Crystal record: Sr2TiPtO6 (P4/mbm)

This crystal was derived from Sr2TiPtO6 (I4/m; itself a constructed crystal) by rearranging the Ti and Pt atoms into a pattern of space group P4/mbm.

r2SCAN: meta-GGA DFT (VASP), gave the structure
HSE06: hybrid DFT (VASP), at the r2SCAN geometry
PBEsol: plane-wave DFT (VASP), relaxed for itself

Computing times, on virtual CPUs of a shared AMD EPYC server
Method | k-points | One run
r2SCAN (VASP) | 6×6×4 | 3.4 min on 8 CPUs
PBEsol (VASP) | 6×6×4 | 2.9 min on 6 CPUs
mTASK (VASP) | 6×6×4 | 32 min on 6 CPUs
r2SCANh (VASP) | 3×3×2 | 11 min on 16 CPUs
HSE06 (VASP) | 3×3×2 | 14 min on 16 CPUs
One run is the wall time to compute the 20-atom cell from scratch, at fixed geometry with those k-points, plus any analysis of its bands, orbitals and charges, which differs between methods.

Spin-orbit coupling is left out of the properties listed below, though the crystal holds Pt.

Property | Method and value
Band gap (eV) | r2SCAN gives 0.87, HSE06 gives 1.96, PBEsol gives 0.65
Formation energy (eV/atom) | r2SCAN gives −2.608, PBEsol gives −2.450
Volume per atom (Å³) | r2SCAN gives 12.22, PBEsol gives 12.03
Harmonic-mean electron mass (m_e) | r2SCAN gives 3.955

In r2SCAN the gap is nearly direct in this ordered cell; the valence edge is mainly Pt d and O p; the conduction edge is mainly Pt d and O p.

At 0 K, the machine-learned potential MACE-MPA-0 finds no imaginary vibration in a supercell of 80 atoms. In r2SCAN another ordering, of space group I4/m, lies 15 meV/atom lower.

The crystal is tetragonal (P4/mbm). Its primitive cell in POSCAR format:
Sr2TiPtO6
1.0
0 5.5464 0
5.5464 0 0
0 0 -7.9426
O Ti Pt Sr
12 2 2 4
Direct
0 0 0.7427
0.5 0.5 0.2515
0 0 0.2515
0.5 0.5 0.7427
0.3195 0.1805 0.9971
0.7597 0.7403 0.4971
0.2403 0.2597 0.4971
0.6805 0.8195 0.9971
0.1805 0.6805 0.9971
0.7403 0.2403 0.4971
0.2597 0.7597 0.4971
0.8195 0.3195 0.9971
0 0 0.4971
0.5 0.5 0.4971
0.5 0.5 0.9971
0 0 0.9971
0.5 0 0.7368
0 0.5 0.2574
0 0.5 0.7368
0.5 0 0.2574